Relaxed structures: Pnma YCuS2(100) on F-43m GaAs(100)

4 cells of YCuS2(100) on 6 of GaAs(100), with [010] along [01-1]; the film is strained by +1.7% and −3.8% in the plane and +1.7% along its normal. The learned potential PET-MAD placed the film on the substrate, for up to three pairs of terminations. DFT then relaxed up to 6 Å on each side of the interface, with the rest of the substrate held and the rest of the film rigid, and the same atoms of each slab alone.

The interface (48 As, 24 Cu, 48 Ga, 48 S and 24 Y atoms), relaxed in r2SCAN+rVV10:
192
Lattice="0 7.9899 0 -11.9848 -3.9949 0 0 0 56" pbc="T T F"
Ga -7.989 -0.001 7.299
Ga -3.994 3.994 7.299
Ga 0.001 7.989 7.299
As -7.993 -2.287 7.393
As -3.998 1.708 7.393
As -7.996 2.286 7.394
As -0.006 2.286 7.394
As -0.003 5.703 7.393
As -4.001 6.281 7.394
Ga -9.991 -2 8.901
Ga -5.997 -1.999 8.9
Ga -9.992 1.996 8.9
Ga -5.996 1.995 8.901
Ga -2.002 1.996 8.9
Ga -2.001 5.99 8.901
As -9.986 -0.004 10.347
As -5.995 -0.003 10.348
As -1.996 -0.004 10.347
As -9.99 3.992 10.348
As -5.991 3.991 10.347
As -2 3.992 10.348
Ga -7.99 0 11.756
Ga -3.995 0 11.756
Ga 0 0 11.756
Ga -7.99 3.995 11.756
Ga -3.995 3.995 11.756
Ga 0 3.995 11.756
As -7.99 -1.998 13.168
As -7.99 1.998 13.168
As -3.995 1.998 13.168
As 0 1.998 13.168
As -3.995 5.992 13.168
As 0 5.992 13.168
Ga -9.987 -1.998 14.581
Ga -5.992 -1.997 14.581
Ga -9.987 1.997 14.581
Ga -5.992 1.998 14.581
Ga -1.997 1.998 14.581
Ga -1.997 5.992 14.581
As -9.987 0 15.993
As -5.992 0 15.993
As -1.997 0 15.993
As -9.987 3.995 15.993
As -5.992 3.995 15.993
As -1.997 3.995 15.993
Ga -7.99 0 17.406
Ga -3.995 0 17.406
Ga 0 0 17.406
Ga -7.99 3.995 17.406
Ga -3.995 3.995 17.406
Ga 0 3.995 17.406
As -7.99 -1.998 18.818
As -7.99 1.998 18.818
As -3.995 1.998 18.818
As 0 1.998 18.818
As -3.995 5.992 18.818
As 0 5.992 18.818
Ga -9.987 -1.998 20.23
Ga -5.992 -1.997 20.23
Ga -9.987 1.997 20.23
Ga -5.992 1.998 20.23
Ga -1.997 1.998 20.23
Ga -1.997 5.992 20.23
As -9.987 0 21.643
As -5.992 0 21.643
As -1.997 0 21.643
As -9.987 3.995 21.643
As -5.992 3.995 21.643
As -1.997 3.995 21.643
Ga -11.98 -3.994 23.015
Ga -11.974 0.001 22.984
Ga -7.98 0 23.105
Ga -4.019 0.002 23.068
Ga -7.974 3.995 23.099
Ga -4.012 3.997 23.083
As -11.964 -1.973 24.357
As -11.965 1.975 24.357
As -4.064 1.99 24.496
As -4.064 6.004 24.496
As -7.941 -2 24.556
As -7.94 2.002 24.557
Ga -10.026 -2.035 25.843
Ga -10.026 2.04 25.843
Ga -1.974 1.962 25.755
Ga -1.974 6.033 25.754
Ga -5.977 -1.967 26.105
Ga -5.976 1.972 26.105
As -1.481 0.002 27.136
As -2.4 3.998 27.199
As -9.855 0.003 27.316
As -10.325 3.998 27.286
Ga -0.16 3.997 27.284
As -6.026 0.003 27.639
As -5.859 3.998 27.593
Ga -3.631 0.002 27.962
Ga -8.157 3.997 28.238
S -3.332 1.843 29.621
S -3.331 6.155 29.623
S -8.87 -2.127 29.731
S -8.869 2.133 29.732
Y -10.33 0.003 30.371
Y -10.675 3.998 30.385
Y -4.664 3.999 30.366
Y -4.909 0.005 30.681
Cu -2.416 1.937 31.702
S -0.092 2.043 31.67
S -0.089 5.953 31.668
Cu -2.407 6.084 31.701
Cu -8.434 -2.013 31.935
Cu -8.433 2.021 31.936
S -6.142 2.074 31.874
S -6.142 5.927 31.874
S -3.189 4.001 32.737
S -9.211 0.005 32.858
S -3.197 0.006 32.877
Cu -0.89 0.03 32.876
S -9.272 4 32.872
Cu -0.889 4.011 32.881
Cu -6.946 0.002 32.979
Cu -6.959 4.001 32.972
Y -10.676 -1.994 34.136
Y -10.677 2.005 34.135
Y -4.634 2.017 34.146
Y -4.634 5.984 34.146
S -6.14 0.006 35.07
S -0.148 0.006 35.07
S -6.14 4.001 35.07
S -0.148 4.001 35.07
S -9.136 -1.992 36.352
S -9.136 2.003 36.352
S -3.143 2.003 36.352
S -3.143 5.998 36.352
Y -7.653 0.003 37.293
Y -1.66 0.003 37.293
Y -7.653 3.998 37.293
Y -1.66 3.998 37.293
Cu -9.949 -1.982 38.479
Cu -9.949 2.013 38.479
Cu -3.957 2.013 38.479
Cu -3.957 6.008 38.479
S -6.244 -1.979 38.626
S -6.244 2.016 38.626
S -0.252 2.016 38.626
S -0.252 6.011 38.626
S -9.187 0.011 39.611
S -3.194 0.011 39.611
S -9.187 4.005 39.611
S -3.194 4.005 39.611
Cu -11.475 0.019 39.76
Cu -5.483 0.019 39.76
Cu -11.475 4.014 39.76
Cu -5.483 4.014 39.76
Y -7.777 -1.974 40.941
Y -7.777 2.021 40.941
Y -1.784 2.021 40.941
Y -1.784 6.016 40.941
S -6.296 0.019 41.888
S -0.304 0.019 41.888
S -6.296 4.014 41.888
S -0.304 4.014 41.888
S -9.292 -1.979 43.163
S -9.292 2.016 43.163
S -3.299 2.016 43.163
S -3.299 6.011 43.163
Y -10.761 0.02 44.101
Y -4.768 0.02 44.101
Y -10.761 4.015 44.101
Y -4.768 4.015 44.101
Cu -8.527 -1.975 45.312
Cu -8.527 2.02 45.312
Cu -2.535 2.02 45.312
Cu -2.535 6.015 45.312
S -6.231 -1.978 45.39
S -6.231 2.017 45.39
S -0.238 2.017 45.39
S -0.238 6.012 45.39
S -9.266 0.017 46.431
S -3.273 0.017 46.431
S -9.266 4.012 46.431
S -3.273 4.012 46.431
Cu -6.97 0.027 46.599
Cu -0.978 0.027 46.599
Cu -6.97 4.022 46.599
Cu -0.978 4.022 46.599
Y -10.852 -1.979 47.657
Y -10.852 2.016 47.657
Y -4.86 2.016 47.657
Y -4.86 6.011 47.657
S -6.156 0.016 48.718
S -0.164 0.016 48.718
S -6.156 4.011 48.718
S -0.164 4.011 48.718

The strained slab of Pnma YCuS2(100) alone (24 Cu, 48 S and 24 Y atoms), relaxed in r2SCAN+rVV10:
96
Lattice="0 7.9899 0 -11.9848 -3.9949 0 0 0 33.6" pbc="T T F"
S -9.22 -1.99 7.216
S -9.22 2.004 7.216
S -3.228 2.004 7.216
S -3.228 5.999 7.216
Y -10.52 0.007 8.265
Y -4.527 0.007 8.265
Y -10.52 4.002 8.265
Y -4.527 4.002 8.265
Cu -8.416 -1.989 9.345
Cu -8.416 2.006 9.345
Cu -2.423 2.006 9.345
Cu -2.423 6.001 9.345
S -6.125 -1.99 9.471
S -6.125 2.005 9.471
S -0.133 2.005 9.471
S -0.133 5.999 9.471
S -9.151 0.007 10.543
S -3.158 0.007 10.543
S -9.151 4.002 10.543
S -3.158 4.002 10.543
Cu -6.85 0.009 10.593
Cu -0.857 0.009 10.593
Cu -6.85 4.004 10.593
Cu -0.857 4.004 10.593
Y -10.63 -1.991 11.821
Y -10.63 2.004 11.821
Y -4.638 2.004 11.821
Y -4.638 5.999 11.821
S -6.108 0.007 12.753
S -0.115 0.007 12.753
S -6.108 4.002 12.753
S -0.115 4.002 12.753
S -9.103 -1.991 14.035
S -9.103 2.004 14.035
S -3.111 2.004 14.035
S -3.111 5.999 14.035
Y -7.62 0.004 14.976
Y -1.628 0.004 14.976
Y -7.62 3.999 14.976
Y -1.628 3.999 14.976
Cu -9.916 -1.981 16.162
Cu -9.916 2.014 16.162
Cu -3.924 2.014 16.162
Cu -3.924 6.009 16.162
S -6.212 -1.978 16.309
S -6.212 2.017 16.309
S -0.219 2.017 16.309
S -0.219 6.012 16.309
S -9.154 0.012 17.294
S -3.162 0.012 17.294
S -9.154 4.007 17.294
S -3.162 4.006 17.294
Cu -11.443 0.02 17.443
Cu -5.45 0.02 17.443
Cu -11.443 4.015 17.443
Cu -5.45 4.015 17.443
Y -7.744 -1.973 18.625
Y -7.744 2.022 18.625
Y -1.752 2.022 18.625
Y -1.752 6.017 18.625
S -6.263 0.02 19.571
S -0.271 0.02 19.571
S -6.263 4.015 19.571
S -0.271 4.015 19.571
S -9.259 -1.978 20.846
S -9.259 2.017 20.846
S -3.267 2.017 20.846
S -3.267 6.012 20.846
Y -10.728 0.021 21.784
Y -4.736 0.021 21.784
Y -10.728 4.016 21.784
Y -4.736 4.016 21.784
Cu -8.495 -1.974 22.995
Cu -8.495 2.021 22.995
Cu -2.502 2.021 22.995
Cu -2.502 6.016 22.995
S -6.198 -1.977 23.073
S -6.198 2.018 23.073
S -0.206 2.018 23.073
S -0.206 6.013 23.073
S -9.233 0.018 24.115
S -3.241 0.018 24.115
S -9.233 4.013 24.115
S -3.241 4.013 24.115
Cu -6.938 0.028 24.282
Cu -0.945 0.028 24.282
Cu -6.938 4.023 24.282
Cu -0.945 4.023 24.282
Y -10.82 -1.978 25.34
Y -10.82 2.017 25.34
Y -4.827 2.017 25.34
Y -4.827 6.012 25.34
S -6.123 0.017 26.401
S -0.131 0.017 26.401
S -6.123 4.012 26.401
S -0.131 4.012 26.401

The interface (48 As, 24 Cu, 48 Ga, 48 S and 24 Y atoms), relaxed in r2SCAN+rVV10:
192
Lattice="0 7.9899 0 -11.9848 -3.9949 0 0 0 57.6" pbc="T T F"
As -7.987 -2.018 7.235
As -11.982 1.977 7.235
As -3.993 1.977 7.235
Ga -9.488 -2.001 9.02
Ga -6.496 -2.001 9.027
Ga -10.491 1.994 9.027
Ga -5.493 1.994 9.02
Ga -2.501 1.994 9.027
Ga -1.498 5.989 9.02
As -9.986 -0.004 10.348
As -5.993 -0.001 10.346
As -1.997 -0.004 10.348
As -9.988 3.994 10.346
As -5.992 3.991 10.348
As -1.998 3.994 10.346
Ga -7.99 0.022 11.78
Ga -3.996 -0.021 11.779
Ga 0 0.022 11.78
Ga -7.991 3.974 11.779
Ga -3.995 4.017 11.78
Ga -0.001 3.974 11.779
As -7.99 -1.998 13.194
As -7.99 1.998 13.194
As -3.995 1.998 13.194
As 0 1.998 13.194
As -3.995 5.992 13.194
As 0 5.992 13.194
Ga -9.987 -1.998 14.607
Ga -5.992 -1.997 14.607
Ga -9.987 1.997 14.607
Ga -5.992 1.998 14.607
Ga -1.997 1.998 14.607
Ga -1.997 5.992 14.607
As -9.987 0 16.019
As -5.992 0 16.019
As -1.997 0 16.019
As -9.987 3.995 16.019
As -5.992 3.995 16.019
As -1.997 3.995 16.019
Ga -7.99 0 17.432
Ga -3.995 0 17.432
Ga 0 0 17.432
Ga -7.99 3.995 17.432
Ga -3.995 3.995 17.432
Ga 0 3.995 17.432
As -7.99 -1.998 18.844
As -7.99 1.998 18.844
As -3.995 1.998 18.844
As 0 1.998 18.844
As -3.995 5.992 18.844
As 0 5.992 18.844
Ga -9.987 -1.998 20.256
Ga -5.992 -1.997 20.256
Ga -9.987 1.997 20.256
Ga -5.992 1.998 20.256
Ga -1.997 1.998 20.256
Ga -1.997 5.992 20.256
As -9.987 0 21.669
As -5.992 0 21.669
As -1.997 0 21.669
As -9.987 3.995 21.669
As -5.992 3.995 21.669
As -1.997 3.995 21.669
Ga -7.99 0 23.081
Ga -3.995 0 23.081
Ga 0 0 23.081
Ga -7.99 3.995 23.081
Ga -3.995 3.995 23.081
Ga 0 3.995 23.081
As -11.975 -1.997 24.542
As -7.977 -1.997 24.491
As -11.983 1.998 24.489
As -8.017 1.998 24.469
As -3.972 1.998 24.47
As -4.035 5.993 24.52
Ga -5.986 1.999 25.817
Ga -9.93 -1.995 25.948
Ga -10.002 1.999 25.928
Ga -2.006 5.995 25.89
Ga -6.041 -1.996 25.995
Ga -2.026 2 25.953
As -6.036 0.098 27.322
As -6.035 3.9 27.322
As -9.921 0.004 27.352
As -1.974 -0.02 27.365
As -9.921 3.996 27.351
As -1.974 4.02 27.364
Ga -4.024 -0.428 28.602
Ga -4.024 4.429 28.602
Ga -7.995 0.77 28.709
Ga -7.996 3.232 28.709
Ga -11.941 0.043 28.772
Ga -11.94 3.958 28.771
As -5.195 5.995 29.936
As -11.558 -1.994 29.963
As -11.584 2.001 30.067
S -8.062 0 30.977
S -8.063 4.008 30.975
S -2.06 0.154 31.199
S -2.059 3.858 31.2
Y -9.542 -1.99 31.988
Y -9.553 2.005 32.021
Y -3.302 6.001 32.068
Y -3.454 2.006 32.345
Cu -7.241 0.025 33.158
Cu -7.241 3.986 33.156
Cu -1.238 0.033 33.316
Cu -1.238 3.979 33.316
S -10.922 0 33.402
S -4.957 -0.015 33.413
S -10.923 4.011 33.402
S -4.957 4.028 33.413
S -7.98 -1.99 34.291
S -7.985 2.005 34.319
Cu -11.624 -1.988 34.507
Cu -11.644 2.007 34.511
Cu -5.701 2.009 34.542
S -1.943 2.006 34.524
Cu -5.673 6.003 34.52
S -1.951 6.001 34.473
Y -9.395 0.007 35.706
Y -3.431 -0.004 35.74
Y -9.395 4.004 35.706
Y -3.431 4.016 35.74
S -10.884 -1.989 36.664
S -10.884 2.006 36.664
S -4.891 2.006 36.664
S -4.891 6.001 36.664
S -7.887 0.008 37.945
S -1.895 0.008 37.945
S -7.887 4.003 37.945
S -1.895 4.003 37.945
Y -6.404 -1.992 38.886
Y -6.404 2.003 38.886
Y -0.411 2.003 38.886
Y -0.411 5.998 38.886
Cu -8.7 0.018 40.073
Cu -2.708 0.018 40.073
Cu -8.7 4.013 40.073
Cu -2.708 4.013 40.073
S -10.988 0.021 40.219
S -4.996 0.021 40.219
S -10.988 4.016 40.219
S -4.996 4.016 40.219
S -7.938 -1.984 41.204
S -7.938 2.011 41.204
S -1.946 2.011 41.204
S -1.946 6.006 41.204
Cu -10.227 -1.976 41.353
Cu -10.227 2.019 41.353
Cu -4.234 2.019 41.353
Cu -4.234 6.014 41.353
Y -6.528 0.026 42.535
Y -0.536 0.026 42.535
Y -6.528 4.021 42.535
Y -0.536 4.021 42.535
S -11.04 -1.976 43.481
S -11.04 2.019 43.481
S -5.047 2.019 43.481
S -5.047 6.014 43.481
S -8.043 0.021 44.757
S -2.05 0.021 44.757
S -8.043 4.016 44.757
S -2.05 4.016 44.757
Y -9.512 -1.975 45.695
Y -9.512 2.02 45.695
Y -3.52 2.02 45.695
Y -3.52 6.015 45.695
Cu -7.279 0.025 46.905
Cu -1.286 0.025 46.905
Cu -7.279 4.02 46.905
Cu -1.286 4.02 46.905
S -10.975 0.022 46.984
S -4.982 0.022 46.984
S -10.975 4.017 46.984
S -4.982 4.017 46.984
S -8.017 -1.978 48.025
S -8.017 2.017 48.025
S -2.025 2.017 48.025
S -2.025 6.012 48.025
Cu -11.714 -1.968 48.193
Cu -11.714 2.027 48.193
Cu -5.722 2.027 48.193
Cu -5.722 6.022 48.193
Y -9.603 0.021 49.251
Y -3.611 0.021 49.251
Y -9.603 4.016 49.251
Y -3.611 4.016 49.251
S -10.9 -1.978 50.312
S -10.9 2.017 50.312
S -4.907 2.017 50.312
S -4.907 6.011 50.312
